Relaxed point defects in W2SSe3 (Cmce)

Each is one defect in a periodic cell, named by the atoms that it adds and removes. Nearby atoms may have rearranged, and its site needn't be the most stable one. Unless it was free, the lattice is the bulk crystal's, which may come from another functional.

One interstitial S atom (S13Se36W24, charge -2), relaxed in r2SCAN+rVV10:
73
Lattice="-9.7914 -5.6558 0 9.7914 -5.6558 0 0 0 13.0408" pbc="T T T"
Se -3.27 -7.554 1.666
Se 3.247 -7.557 1.676
Se -8.161 -4.755 1.714
Se 1.63 -4.759 1.74
Se -4.899 -4.74 1.701
Se -1.612 -4.722 1.697
Se 4.877 -4.724 1.71
Se 8.147 -4.75 1.709
Se -0.016 -1.884 1.706
S 0.013 -7.553 1.872
S -3.258 -1.882 1.871
S 3.268 -1.888 1.933
W -3.271 -9.419 3.375
W -0.013 -9.43 3.373
W 1.629 -6.67 3.435
W -4.883 -6.63 3.406
W -1.629 -6.637 3.368
W 4.884 -6.641 3.379
W -6.527 -3.775 3.375
W -3.261 -3.76 3.362
W 0 -3.761 3.393
W 3.254 -3.766 3.405
W -1.661 -0.968 3.437
W 1.622 -0.985 3.418
S -3.251 -7.554 4.892
S 3.276 -7.576 4.904
S -0.016 -1.9 4.925
Se -4.881 -4.721 5.043
Se -1.65 -4.737 5.038
Se 4.894 -4.738 5.05
Se 1.621 -10.372 5.053
Se -0.025 -7.576 5.093
Se 1.63 -4.739 5.07
Se 8.152 -4.709 5.058
Se -3.291 -1.918 5.096
Se 3.271 -1.902 5.113
Se -3.232 -9.397 7.94
Se 3.293 -9.395 7.943
Se -0.004 -3.757 7.926
Se -8.154 -6.576 7.966
Se -4.872 -6.578 7.996
Se -1.642 -6.593 7.994
Se 1.647 -6.598 7.984
Se 4.908 -6.607 7.977
Se 8.165 -6.578 7.988
S -0.009 -9.393 8.132
S -3.273 -3.76 8.148
S 3.283 -3.76 8.111
W 1.638 -10.301 9.6
W -1.641 -4.684 9.633
W 1.646 -4.673 9.62
W 4.928 -4.692 9.598
W 0.014 -1.892 9.632
W 3.268 -1.898 9.641
W -1.616 -10.329 9.657
W -3.263 -7.555 9.674
W 0.003 -7.54 9.662
W 3.281 -7.541 9.663
W -4.895 -4.68 9.668
W -3.254 -1.896 9.663
S 0 -3.77 11.106
S 3.254 -9.418 11.164
S 6.525 -3.777 11.165
Se -8.153 -6.556 11.295
Se -4.912 -6.594 11.339
Se -1.625 -6.576 11.337
Se 1.638 -6.56 11.323
Se 4.912 -6.564 11.328
Se 3.284 -3.775 11.33
Se -1.609 -0.934 11.327
Se 0.021 -9.414 11.36
Se -3.255 -3.761 11.372
S 1.643 -2.825 13.039

One interstitial S atom (S13Se36W24, charge -1, atomic moments summing to 0.8 μB), relaxed in r2SCAN+rVV10:
73
Lattice="-9.7914 -5.6558 0 9.7914 -5.6558 0 0 0 13.0408" pbc="T T T"
Se -3.223 -7.588 1.661
Se 3.291 -7.599 1.671
Se -8.11 -4.788 1.7
Se -4.853 -4.78 1.696
Se -1.571 -4.768 1.689
Se 4.923 -4.76 1.698
Se 8.194 -4.779 1.687
Se 0.067 -1.951 1.684
Se 1.686 -4.84 1.764
S -3.222 -1.928 1.847
S -6.446 -7.585 1.933
S 0.057 -7.593 1.869
W 0.034 -9.471 3.361
W -4.829 -6.665 3.408
W -1.585 -6.676 3.365
W 1.676 -6.72 3.436
W 4.934 -6.678 3.364
W -6.481 -3.812 3.369
W -3.216 -3.798 3.352
W 0.051 -3.822 3.384
W 3.307 -3.81 3.404
W 6.569 -3.803 3.361
W -1.61 -1.013 3.388
W 1.691 -1.021 3.398
S -3.201 -7.6 4.887
S 3.334 -7.615 4.898
S 0.035 -1.938 4.883
Se -8.125 -4.759 5.038
Se -4.836 -4.751 5.042
Se -1.606 -4.773 5.031
Se 4.947 -4.778 5.039
Se 8.198 -4.765 5.035
Se 0.014 -7.622 5.092
Se 1.677 -4.782 5.071
Se -3.232 -1.945 5.073
Se 3.318 -1.94 5.109
Se 3.254 -9.349 7.945
Se -0.05 -3.719 7.927
Se -3.291 -9.369 7.964
Se -1.688 -6.564 7.995
Se 1.602 -6.556 7.998
Se -8.2 -6.533 7.965
Se -4.918 -6.542 8.006
Se 4.861 -6.55 8.002
Se 8.112 -6.537 7.998
S -0.066 -9.356 8.138
S -3.322 -3.714 8.149
S 3.233 -3.72 8.153
W 1.592 -10.251 9.601
W -1.695 -4.649 9.629
W 1.577 -4.638 9.638
W 4.878 -4.646 9.649
W -0.039 -1.849 9.633
W -1.666 -10.293 9.672
W -6.575 -7.492 9.652
W -3.307 -7.517 9.684
W -0.043 -7.503 9.667
W 3.234 -7.5 9.676
W 6.491 -7.511 9.676
W -4.939 -4.639 9.672
S -0.077 -3.73 11.104
S -3.301 -9.387 11.19
S 3.211 -9.378 11.168
Se 8.137 -6.554 11.339
Se -8.209 -6.474 11.273
Se -4.953 -6.547 11.348
Se -1.67 -6.535 11.34
Se 1.586 -6.526 11.336
Se 4.866 -6.536 11.349
Se -0.023 -9.372 11.366
Se -3.3 -3.726 11.376
Se 3.201 -3.708 11.353
S 1.633 -2.83 13.039

One interstitial Se atom (S12Se37W24, charge -2), relaxed in r2SCAN+rVV10:
73
Lattice="-9.7914 -5.6558 0 9.7914 -5.6558 0 0 0 13.0408" pbc="T T T"
Se 1.643 -2.825 -0.001
Se -3.279 -7.556 1.688
Se 3.235 -7.563 1.701
Se -8.172 -4.768 1.741
Se 8.132 -4.753 1.733
Se -4.907 -4.744 1.722
Se -1.617 -4.722 1.724
Se 4.858 -4.724 1.736
Se 1.615 -4.781 1.798
Se -0.045 -1.88 1.764
S 0.002 -7.56 1.898
S 6.52 -7.539 1.896
S 3.254 -1.893 1.979
W -0.025 -9.436 3.397
W -4.891 -6.633 3.434
W -1.639 -6.639 3.394
W 4.871 -6.645 3.404
W -6.536 -3.781 3.398
W -3.27 -3.763 3.385
W -0.017 -3.766 3.439
W 3.246 -3.771 3.446
W 6.509 -3.765 3.398
W 1.618 -6.687 3.471
W 8.109 -6.622 3.471
W 1.61 -0.987 3.461
S -3.26 -7.558 4.916
S 3.27 -7.586 4.932
S -0.034 -1.898 4.964
Se 1.611 -10.369 5.081
Se -0.041 -7.585 5.12
Se 1.62 -4.751 5.105
Se -4.89 -4.724 5.065
Se -1.669 -4.744 5.07
Se 4.888 -4.743 5.078
Se 8.139 -4.707 5.084
Se -3.307 -1.925 5.122
Se 3.266 -1.904 5.147
Se -3.216 -9.39 7.913
Se 3.309 -9.386 7.917
Se -8.145 -6.564 7.931
Se 0.001 -3.755 7.891
Se -4.854 -6.571 7.966
Se -1.633 -6.589 7.973
Se 1.656 -6.601 7.956
Se 4.92 -6.609 7.951
Se 8.171 -6.572 7.959
S -0.004 -9.383 8.103
S -3.263 -3.758 8.122
S 3.301 -3.761 8.072
W -1.603 -10.325 9.632
W 1.648 -10.283 9.564
W -6.506 -7.549 9.596
W 0.012 -7.534 9.639
W 3.293 -7.534 9.639
W -4.885 -4.676 9.643
W -1.633 -4.682 9.606
W 1.657 -4.672 9.576
W 4.95 -4.694 9.563
W -3.242 -1.895 9.639
W 0.022 -1.888 9.592
W -3.254 -7.551 9.651
S 3.265 -9.411 11.137
S 0.014 -3.766 11.061
S 6.539 -3.776 11.139
Se -8.138 -6.533 11.237
Se 0.032 -9.408 11.335
Se -4.908 -6.593 11.312
Se -1.617 -6.571 11.315
Se 4.927 -6.561 11.303
Se 1.649 -6.548 11.295
Se -3.245 -3.759 11.349
Se 3.314 -3.78 11.27
Se -1.591 -0.934 11.3

One interstitial Se atom (S12Se37W24, charge -1, atomic moments summing to 0.8 μB), relaxed in r2SCAN+rVV10:
73
Lattice="-9.7914 -5.6558 0 9.7914 -5.6558 0 0 0 13.0408" pbc="T T T"
Se -3.238 -7.586 1.684
Se 3.274 -7.6 1.697
Se -8.126 -4.796 1.728
Se -4.866 -4.78 1.719
Se -1.58 -4.764 1.717
Se 4.9 -4.757 1.725
Se 8.174 -4.778 1.712
Se 0.028 -1.939 1.747
Se 1.667 -4.853 1.815
S 0.043 -7.594 1.895
S -3.24 -1.925 1.873
S 3.328 -1.927 1.978
W 0.017 -9.472 3.385
W -4.84 -6.663 3.437
W -1.599 -6.675 3.389
W 4.917 -6.677 3.39
W -6.495 -3.814 3.392
W -3.231 -3.796 3.376
W 0.03 -3.824 3.428
W 3.292 -3.81 3.443
W 6.552 -3.801 3.385
W -1.639 -1.006 3.425
W 1.674 -1.017 3.442
W 1.661 -6.731 3.471
S -3.214 -7.6 4.913
S 3.323 -7.62 4.926
S 0.012 -1.934 4.924
Se -0.006 -7.626 5.119
Se -8.14 -4.751 5.067
Se -1.628 -4.776 5.06
Se 1.663 -4.788 5.106
Se 4.935 -4.778 5.068
Se 8.18 -4.757 5.062
Se -4.849 -4.748 5.065
Se -3.254 -1.947 5.102
Se 3.309 -1.937 5.144
Se -3.269 -9.367 7.935
Se 3.274 -9.345 7.918
Se -8.186 -6.527 7.931
Se -0.041 -3.722 7.892
Se -1.674 -6.567 7.971
Se 1.616 -6.564 7.97
Se 4.879 -6.557 7.974
Se -4.895 -6.539 7.977
Se 8.125 -6.537 7.968
S -0.054 -9.351 8.111
S -3.31 -3.715 8.123
S 3.256 -3.725 8.113
W -1.649 -10.294 9.647
W 1.607 -10.24 9.566
W -6.554 -7.49 9.608
W -0.029 -7.501 9.644
W -1.684 -4.652 9.599
W 4.907 -4.653 9.612
W -4.924 -4.64 9.647
W 1.594 -4.642 9.594
W -0.024 -1.849 9.594
W -3.293 -7.519 9.66
W 3.251 -7.498 9.651
W 6.508 -7.514 9.651
S 3.225 -9.376 11.142
S -0.06 -3.732 11.058
S -3.283 -9.39 11.164
Se -8.19 -6.462 11.222
Se -0.006 -9.37 11.34
Se -4.943 -6.55 11.32
Se 8.159 -6.558 11.311
Se -1.657 -6.534 11.317
Se 1.602 -6.518 11.308
Se 4.885 -6.537 11.325
Se 3.24 -3.72 11.29
Se -3.285 -3.729 11.352
Se 1.632 -2.83 13.039

One interstitial W atom (S12Se36W25, charge +4, atomic moments summing to 1.9 μB), loosely relaxed in r2SCAN+rVV10:
73
Lattice="-9.7914 -5.6558 0 9.7914 -5.6558 0 0 0 13.0408" pbc="T T T"
W -6.529 -5.686 0.019
Se -1.644 -10.279 1.617
Se -3.25 -7.454 1.584
Se 3.271 -7.453 1.59
Se -4.884 -4.601 1.643
Se -1.605 -4.623 1.616
Se 1.627 -4.645 1.606
Se 4.918 -4.644 1.605
Se -0.001 -1.799 1.587
Se 1.632 -10.263 1.655
S -6.522 -7.4 1.796
S -0.008 -7.438 1.784
S 6.55 -7.438 1.784
W -3.266 -9.319 3.288
W -0.023 -9.302 3.295
W 3.272 -9.296 3.323
W -8.178 -6.531 3.31
W -4.862 -6.528 3.309
W -1.631 -6.522 3.292
W 1.635 -6.538 3.289
W 4.905 -6.536 3.288
W 8.171 -6.522 3.294
W 0.016 -3.665 3.289
W 3.271 -3.686 3.259
W -3.23 -3.648 3.293
S -3.25 -7.453 4.807
S 3.272 -7.434 4.81
S -0.001 -1.8 4.807
Se 1.656 -4.626 4.949
Se 4.889 -4.625 4.949
Se -1.631 -10.273 4.965
Se 1.619 -10.269 4.967
Se -6.519 -7.465 4.976
Se -0.002 -7.447 4.997
Se 6.542 -7.448 4.996
Se -4.867 -4.615 4.967
Se -1.62 -4.619 4.963
Se -0.016 -3.867 8.045
Se 6.527 -3.87 8.044
Se -4.884 -6.7 8.075
Se -1.637 -6.695 8.074
Se 1.64 -6.691 8.094
Se 4.869 -6.691 8.094
Se -6.536 -3.849 8.057
Se -1.644 -1.041 8.077
Se 1.601 -1.043 8.076
S -0.018 -9.514 8.231
S -3.264 -3.857 8.232
S 3.254 -3.884 8.229
W -3.243 -7.669 9.746
W -8.19 -4.777 9.725
W -4.882 -4.779 9.726
W -1.648 -4.793 9.748
W 8.158 -4.794 9.748
W -0.036 -2.013 9.75
W 3.256 -2.022 9.715
W -0.003 -7.65 9.751
W 3.256 -7.64 9.784
W 1.62 -4.778 9.753
W 4.889 -4.778 9.752
W -3.279 -1.994 9.752
S -6.537 -3.925 11.261
S -0.025 -3.879 11.258
S 6.534 -3.879 11.255
Se -4.899 -6.703 11.386
Se -1.622 -6.691 11.424
Se 1.609 -6.674 11.432
Se 4.898 -6.673 11.433
Se -1.661 -1.035 11.425
Se 1.622 -1.039 11.388
Se -0.014 -9.514 11.452
Se -3.268 -3.859 11.454
Se 3.254 -3.864 11.451

One interstitial W atom (S12Se36W25, charge +2, atomic moments summing to 1.8 μB), relaxed in r2SCAN+rVV10:
73
Lattice="-9.7914 -5.6558 0 9.7914 -5.6558 0 0 0 13.0408" pbc="T T T"
W -3.234 -9.411 0.309
Se 3.268 -7.556 1.614
Se -3.284 -7.389 1.624
Se -8.145 -4.714 1.641
Se 1.62 -4.709 1.639
Se -0.003 -1.902 1.62
Se 4.876 -4.762 1.684
Se 8.192 -4.794 1.694
Se -4.909 -4.703 1.657
Se -1.622 -4.7 1.651
S -6.532 -7.525 1.811
S -0.006 -7.531 1.805
S -3.264 -1.908 1.814
W 0.017 -9.392 3.314
W 3.259 -9.411 3.327
W 4.921 -6.663 3.341
W -4.927 -6.605 3.35
W -1.617 -6.605 3.333
W 1.632 -6.617 3.306
W -3.265 -3.759 3.329
W 0.002 -3.76 3.327
W 3.245 -3.726 3.32
W 1.627 -0.96 3.316
W -3.259 -9.391 3.364
W -1.658 -1.017 3.352
S -3.266 -7.522 4.845
S 3.248 -7.543 4.834
S 0.013 -1.896 4.841
Se 1.623 -10.373 4.992
Se 0.014 -7.543 5.029
Se -4.901 -4.709 5.009
Se -1.632 -4.717 5.005
Se 1.637 -4.725 4.989
Se 4.883 -4.719 4.987
Se 8.175 -4.723 4.991
Se 3.24 -1.889 5.042
Se -3.27 -1.913 5.064
Se -3.261 -9.423 7.995
Se 3.268 -9.419 8.033
Se -4.911 -6.571 8.033
Se -1.611 -6.571 8.035
Se 4.883 -6.622 8.034
Se 0.003 -3.764 8.031
Se -1.614 -0.969 8.03
Se -8.163 -6.59 8.067
Se 1.642 -6.591 8.067
S 0.038 -9.418 8.194
S -3.261 -3.77 8.226
S 3.236 -3.764 8.195
W -1.576 -10.38 9.665
W 1.641 -10.342 9.734
W 0 -7.559 9.722
W 3.268 -7.56 9.737
W -3.261 -7.498 9.668
W -4.895 -4.687 9.734
W -1.627 -4.686 9.735
W 1.63 -4.686 9.733
W 4.848 -4.722 9.67
W -3.261 -1.889 9.722
W 0.002 -1.904 9.734
W 3.271 -1.904 9.721
S 6.537 -3.776 11.038
S -6.523 -3.771 11.249
S 0.001 -3.77 11.248
Se -0.004 -9.424 11.428
Se -8.147 -6.596 11.403
Se -4.89 -6.601 11.39
Se -1.633 -6.602 11.393
Se 1.625 -6.595 11.404
Se 4.901 -6.587 11.392
Se 8.16 -6.585 11.389
Se -3.261 -3.755 11.436
Se 3.271 -3.769 11.427

One interstitial W atom (S12Se36W25, charge +3, atomic moments summing to 2.8 μB), relaxed in r2SCAN+rVV10:
73
Lattice="-9.7914 -5.6558 0 9.7914 -5.6558 0 0 0 13.0408" pbc="T T T"
W -6.53 -5.671 0.005
Se -1.656 -10.282 1.604
Se 1.621 -10.264 1.649
Se -3.265 -7.456 1.576
Se 3.259 -7.455 1.578
Se -1.619 -4.627 1.604
Se 1.615 -4.644 1.593
Se 4.903 -4.644 1.595
Se -0.01 -1.8 1.575
Se -4.895 -4.607 1.652
S -6.534 -7.398 1.783
S -0.02 -7.44 1.771
S 6.536 -7.44 1.77
W -3.275 -9.323 3.277
W -0.039 -9.304 3.285
W 3.257 -9.294 3.32
W -8.19 -6.534 3.308
W -4.877 -6.536 3.308
W -1.644 -6.526 3.281
W 1.625 -6.536 3.275
W 4.892 -6.537 3.276
W 8.159 -6.526 3.28
W 0.001 -3.668 3.276
W 3.258 -3.683 3.25
W -3.236 -3.647 3.286
S -3.259 -7.462 4.804
S 3.258 -7.431 4.807
S -0.016 -1.806 4.802
Se 1.642 -4.629 4.94
Se 4.874 -4.629 4.94
Se -1.643 -10.281 4.956
Se 1.603 -10.273 4.964
Se -6.534 -7.473 4.977
Se -0.013 -7.449 4.987
Se 6.529 -7.449 4.987
Se -4.878 -4.617 4.963
Se -1.632 -4.625 4.957
Se -4.868 -6.697 8.077
Se -1.623 -6.69 8.085
Se 1.651 -6.687 8.1
Se 4.883 -6.686 8.101
Se -0.004 -3.867 8.053
Se 6.539 -3.866 8.053
Se -6.523 -3.843 8.062
Se -1.634 -1.035 8.084
Se 1.612 -1.042 8.078
S -0.007 -9.509 8.237
S -3.25 -3.853 8.238
S 3.268 -3.884 8.233
W -8.179 -4.777 9.732
W -4.868 -4.78 9.733
W 3.269 -2.021 9.719
W -3.227 -7.669 9.755
W 0.01 -7.648 9.764
W 3.268 -7.634 9.79
W -1.634 -4.789 9.762
W 1.634 -4.779 9.765
W 4.901 -4.779 9.765
W 8.17 -4.79 9.76
W -3.266 -1.992 9.764
W -0.03 -2.014 9.755
S -6.524 -3.918 11.261
S -0.009 -3.876 11.271
S 6.545 -3.876 11.269
Se -4.886 -6.704 11.39
Se -1.61 -6.689 11.437
Se 1.623 -6.672 11.446
Se 4.911 -6.672 11.446
Se -1.647 -1.033 11.436
Se 1.629 -1.048 11.385
Se 0 -9.515 11.464
Se -3.257 -3.858 11.465
Se 3.267 -3.86 11.462

One interstitial W atom (S12Se36W25, charge +1, atomic moments summing to 2.6 μB), loosely relaxed in r2SCAN+rVV10:
73
Lattice="-9.7914 -5.6558 0 9.7914 -5.6558 0 0 0 13.0408" pbc="T T T"
W 6.53 -3.799 0.319
Se 3.263 -7.56 1.626
Se -3.27 -7.411 1.601
Se -0.002 -1.904 1.628
Se 4.817 -4.801 1.671
Se 8.238 -4.808 1.67
Se -8.146 -4.717 1.651
Se -4.913 -4.703 1.663
Se -1.618 -4.703 1.662
Se 1.616 -4.714 1.65
S 0.006 -7.542 1.814
S -3.266 -1.896 1.828
S 3.252 -1.886 1.817
W -3.265 -9.388 3.328
W 0.02 -9.398 3.336
W 3.253 -9.413 3.339
W -4.927 -6.619 3.339
W -1.607 -6.619 3.335
W 1.633 -6.619 3.324
W -3.266 -3.763 3.331
W 0.005 -3.758 3.339
W 3.238 -3.74 3.339
W 1.626 -0.962 3.327
W 4.903 -6.674 3.366
W -1.644 -1.019 3.367
S -3.266 -7.529 4.829
S 3.241 -7.551 4.856
S 0.017 -1.896 4.858
Se 0.009 -7.54 5.041
Se -8.166 -4.722 5.009
Se -4.897 -4.718 5.004
Se -1.635 -4.719 5.004
Se 1.633 -4.726 5.008
Se 4.895 -4.717 4.985
Se 8.157 -4.717 4.985
Se 3.25 -1.884 5.045
Se -3.267 -1.92 5.069
Se -3.26 -9.413 7.991
Se 3.267 -9.413 8.024
Se -4.911 -6.565 8.025
Se -1.609 -6.565 8.025
Se 4.887 -6.616 8.032
Se 0.007 -3.757 8.025
Se -1.616 -0.961 8.031
Se -8.163 -6.588 8.063
Se 1.645 -6.588 8.063
S 0.034 -9.413 8.187
S -3.259 -3.767 8.218
S 3.239 -3.759 8.187
W -1.582 -10.363 9.666
W 1.64 -10.335 9.726
W -0.002 -7.555 9.716
W 3.271 -7.555 9.731
W -3.259 -7.489 9.66
W -4.897 -4.681 9.724
W -1.621 -4.681 9.724
W 1.634 -4.68 9.726
W 4.856 -4.707 9.667
W -3.26 -1.889 9.716
W 0.002 -1.899 9.731
W 3.275 -1.9 9.715
S -3.258 -9.404 11.06
S 3.268 -9.423 11.243
S 0.005 -3.767 11.243
Se -0.005 -9.422 11.42
Se -8.145 -6.592 11.397
Se -4.887 -6.59 11.38
Se -1.633 -6.591 11.381
Se 1.625 -6.592 11.398
Se 4.906 -6.577 11.387
Se 8.157 -6.576 11.385
Se -3.26 -3.757 11.429
Se 3.278 -3.766 11.42

Se in place of one W atom (S12Se37W23, charge -2), loosely relaxed in r2SCAN+rVV10:
72
Lattice="-9.7914 -5.6558 0 9.7914 -5.6558 0 0 0 13.0408" pbc="T T T"
Se 1.633 -4.378 1.284
Se -3.32 -7.633 1.522
Se 1.639 -10.36 1.582
Se 3.32 -7.608 1.579
Se -4.853 -4.758 1.587
Se -1.551 -4.812 1.627
Se 4.819 -4.816 1.643
Se 8.107 -4.759 1.582
Se -0.01 -1.847 1.557
S -3.208 -1.967 1.717
S -0.07 -7.624 1.769
S -6.525 -7.502 1.75
W -1.709 -6.765 3.25
W -0.036 -9.485 3.253
W 4.976 -6.77 3.259
W -4.875 -6.657 3.255
W -8.159 -6.584 3.257
Se 1.631 -5.894 3.27
W -6.493 -3.829 3.262
W -3.209 -3.807 3.253
W 6.478 -3.807 3.261
W 0.096 -3.707 3.258
W 3.164 -3.701 3.259
W -1.658 -0.995 3.261
S 3.34 -7.627 4.747
S -3.312 -7.625 4.794
S -0.005 -1.846 4.762
Se 1.625 -10.36 4.933
Se -0.051 -7.606 4.929
Se -4.84 -4.764 4.926
Se -1.561 -4.817 4.876
Se 4.814 -4.815 4.884
Se 8.12 -4.753 4.933
Se -6.518 -7.502 4.961
Se -3.207 -1.978 4.994
Se 1.629 -4.379 5.235
Se -3.258 -9.424 8.066
Se 3.266 -9.423 8.07
Se -8.164 -6.593 8.109
Se -4.887 -6.594 8.109
Se -1.633 -6.597 8.106
Se 1.637 -6.595 8.105
Se 4.894 -6.602 8.101
Se -0.009 -3.767 8.085
Se -1.625 -0.94 8.111
S 0.005 -9.427 8.269
S -3.261 -3.776 8.272
S 3.269 -3.774 8.272
W -1.627 -10.344 9.78
W 1.635 -10.344 9.783
W -3.26 -7.561 9.782
W 0.002 -7.56 9.78
W 3.267 -7.559 9.781
W -4.896 -4.689 9.782
W -1.635 -4.697 9.788
W 1.635 -4.69 9.781
W 4.905 -4.697 9.772
W -3.264 -1.905 9.779
W 0.002 -1.902 9.786
W 3.267 -1.903 9.776
S -6.526 -3.77 11.295
S -0.001 -3.774 11.292
S 6.53 -3.777 11.289
Se 0.002 -9.422 11.494
Se -8.151 -6.596 11.457
Se -4.897 -6.595 11.451
Se -1.625 -6.602 11.46
Se 1.631 -6.597 11.456
Se 4.9 -6.597 11.456
Se 8.155 -6.593 11.452
Se -3.263 -3.768 11.493
Se 3.28 -3.769 11.478

W in place of one S atom (S11Se36W25, charge -4), relaxed in r2SCAN+rVV10:
72
Lattice="-9.7914 -5.6558 0 9.7914 -5.6558 0 0 0 13.0408" pbc="T T T"
Se -3.237 -7.567 1.464
Se 3.193 -7.626 1.501
Se -8.083 -4.826 1.535
Se 1.543 -4.774 1.544
Se 4.828 -4.779 1.493
Se 8.178 -4.736 1.507
Se -1.653 -4.636 1.529
Se -4.88 -4.727 1.602
Se 0.02 -1.904 1.574
S 6.523 -7.54 1.716
S 3.276 -1.925 1.713
W -0.61 -7.934 1.876
W 1.515 -6.716 3.124
W -4.884 -6.674 3.242
W 4.87 -6.646 3.206
W 3.257 -3.804 3.204
W 6.451 -3.825 3.171
W 0.184 -9.665 3.313
W -1.747 -6.372 3.317
W -6.562 -3.844 3.26
W -0.063 -3.777 3.266
W -3.236 -3.721 3.262
W -1.644 -0.971 3.254
W 1.699 -1.008 3.272
S -3.275 -7.611 4.726
S 3.192 -7.569 4.685
S 0.009 -1.895 4.757
Se -0.074 -7.609 4.876
Se -4.869 -4.752 4.907
Se 1.609 -4.812 4.854
Se 4.858 -4.766 4.881
Se 8.122 -4.724 4.895
Se 6.489 -7.521 4.952
Se 3.297 -1.973 4.956
Se -8.029 -4.832 5.086
Se -1.643 -4.591 5.084
Se -3.217 -9.394 8.113
Se 3.287 -9.388 8.086
Se -4.856 -6.557 8.128
Se -1.591 -6.563 8.135
Se 1.651 -6.556 8.133
Se 4.909 -6.547 8.13
Se 8.194 -6.532 8.145
Se 0.04 -3.716 8.083
S 0.039 -9.38 8.222
Se -8.129 -6.542 8.152
S -3.23 -3.73 8.279
S 3.296 -3.735 8.254
W -1.524 -10.266 9.817
W 1.622 -10.251 9.802
W -6.483 -7.552 9.798
W 0.025 -7.59 9.808
W -3.223 -7.519 9.809
W 3.291 -7.534 9.801
W 6.542 -7.527 9.794
W -4.855 -4.646 9.795
W -1.59 -4.637 9.792
W 1.679 -4.62 9.797
W 4.892 -4.643 9.804
W 0.027 -1.872 9.806
S -3.223 -9.394 11.316
S 3.296 -9.394 11.315
S 0.036 -3.732 11.313
Se -4.868 -6.554 11.467
Se -1.58 -6.562 11.482
Se 1.656 -6.553 11.473
Se 4.92 -6.559 11.47
Se 8.183 -6.552 11.465
Se -8.119 -6.548 11.459
Se -3.232 -3.731 11.513
Se 3.294 -3.734 11.541
Se 0.033 -9.338 11.624

W in place of one S atom (S11Se36W25, charge -1, atomic moments summing to 2.6 μB), loosely relaxed in r2SCAN+rVV10:
72
Lattice="-9.7914 -5.6558 0 9.7914 -5.6558 0 0 0 13.0408" pbc="T T T"
W -0.061 -7.548 1.4
Se -3.229 -7.569 1.54
Se 3.232 -7.572 1.533
Se -0.003 -1.884 1.541
Se -1.634 -10.361 1.575
Se 1.631 -10.359 1.578
Se -4.887 -4.74 1.57
Se -1.595 -4.745 1.586
Se 1.594 -4.738 1.577
Se 4.885 -4.737 1.563
S -3.264 -1.896 1.731
S 3.262 -1.891 1.731
W -0.004 -9.385 3.236
W -4.896 -6.638 3.248
W 1.601 -6.649 3.229
W 4.891 -6.634 3.24
W -6.51 -3.776 3.243
W -3.265 -3.767 3.244
W 3.264 -3.767 3.238
W 6.503 -3.779 3.244
W -1.626 -6.638 3.264
W -0.001 -3.734 3.255
W -1.638 -0.979 3.252
W 1.631 -0.977 3.25
S -3.282 -7.573 4.769
S 3.264 -7.561 4.751
S -0.001 -1.874 4.767
Se -8.152 -4.724 4.92
Se -4.882 -4.736 4.918
Se -1.633 -4.704 4.932
Se 1.634 -4.722 4.914
Se 4.874 -4.739 4.916
Se 8.148 -4.726 4.919
Se -3.274 -1.901 4.948
Se 3.264 -1.905 4.948
Se -0.001 -7.552 4.965
Se -3.254 -9.414 8.099
Se 3.276 -9.414 8.098
Se -8.153 -6.583 8.132
Se -4.88 -6.588 8.133
Se -1.63 -6.581 8.127
Se 1.651 -6.581 8.126
Se 4.9 -6.587 8.134
Se 8.174 -6.582 8.131
Se 0.011 -3.756 8.098
S 0.011 -9.424 8.292
S -3.251 -3.765 8.296
S 3.272 -3.765 8.296
W -1.625 -10.334 9.807
W 1.647 -10.334 9.807
W -3.249 -7.552 9.809
W 3.271 -7.552 9.809
W 0.011 -7.547 9.783
W -4.884 -4.682 9.807
W -1.617 -4.682 9.809
W 1.639 -4.682 9.808
W 4.905 -4.682 9.808
W -3.252 -1.893 9.803
W 0.01 -1.888 9.807
W 3.273 -1.893 9.803
S -3.255 -9.421 11.32
S -6.514 -3.765 11.319
S 0.011 -3.758 11.319
Se 0.011 -9.395 11.513
Se -8.144 -6.585 11.477
Se -4.889 -6.588 11.476
Se -1.599 -6.596 11.48
Se 1.622 -6.594 11.479
Se 4.91 -6.588 11.477
Se 8.164 -6.585 11.477
Se -3.252 -3.758 11.513
Se 3.273 -3.757 11.513

W in place of one S atom (S11Se36W25, charge -3, atomic moments summing to 0.8 μB), relaxed in r2SCAN+rVV10:
72
Lattice="-9.7914 -5.6558 0 9.7914 -5.6558 0 0 0 13.0408" pbc="T T T"
Se -3.238 -7.558 1.473
Se 3.189 -7.625 1.504
Se -8.077 -4.821 1.547
Se 1.546 -4.774 1.55
Se 4.841 -4.773 1.507
Se 8.184 -4.737 1.511
Se -1.644 -4.635 1.545
Se -4.876 -4.732 1.604
Se 0.023 -1.9 1.569
S 6.521 -7.538 1.713
S 3.275 -1.927 1.71
W -0.613 -7.922 1.869
W 1.531 -6.71 3.143
W -4.89 -6.678 3.244
W 4.865 -6.652 3.206
W 3.252 -3.798 3.207
W 6.47 -3.815 3.174
W -1.645 -0.967 3.249
W 0.17 -9.676 3.316
W -1.763 -6.372 3.327
W -6.54 -3.83 3.26
W -0.046 -3.759 3.266
W -3.24 -3.715 3.261
W 1.699 -1.012 3.271
S -3.284 -7.609 4.736
S 3.197 -7.564 4.698
S 0.009 -1.884 4.758
Se -0.082 -7.616 4.855
Se 6.487 -7.513 4.949
Se -4.865 -4.753 4.908
Se 1.612 -4.808 4.861
Se 4.866 -4.761 4.873
Se 8.121 -4.733 4.904
Se 3.295 -1.974 4.96
Se -8.026 -4.825 5.068
Se -1.64 -4.575 5.071
Se -3.223 -9.387 8.098
Se 3.29 -9.389 8.09
Se -4.855 -6.561 8.126
Se -1.595 -6.564 8.129
Se 1.655 -6.561 8.126
Se -8.131 -6.549 8.141
Se 4.912 -6.549 8.129
Se 8.197 -6.543 8.133
Se 0.038 -3.719 8.086
S 0.025 -9.384 8.245
S -3.23 -3.734 8.286
S 3.293 -3.74 8.277
W -1.566 -10.285 9.808
W 1.628 -10.274 9.798
W 0.026 -7.567 9.804
W -6.484 -7.539 9.797
W -3.224 -7.522 9.807
W 3.288 -7.528 9.8
W 6.552 -7.52 9.794
W -4.86 -4.657 9.796
W -1.588 -4.644 9.794
W 1.661 -4.64 9.799
W 4.915 -4.647 9.802
W 0.03 -1.867 9.805
S -3.227 -9.391 11.321
S 3.293 -9.396 11.309
S 0.032 -3.731 11.315
Se -8.121 -6.552 11.464
Se -4.868 -6.556 11.469
Se -1.582 -6.564 11.487
Se 1.654 -6.56 11.479
Se 4.922 -6.558 11.467
Se 8.185 -6.555 11.467
Se -3.233 -3.731 11.504
Se 3.29 -3.734 11.52
Se 0.024 -9.357 11.58
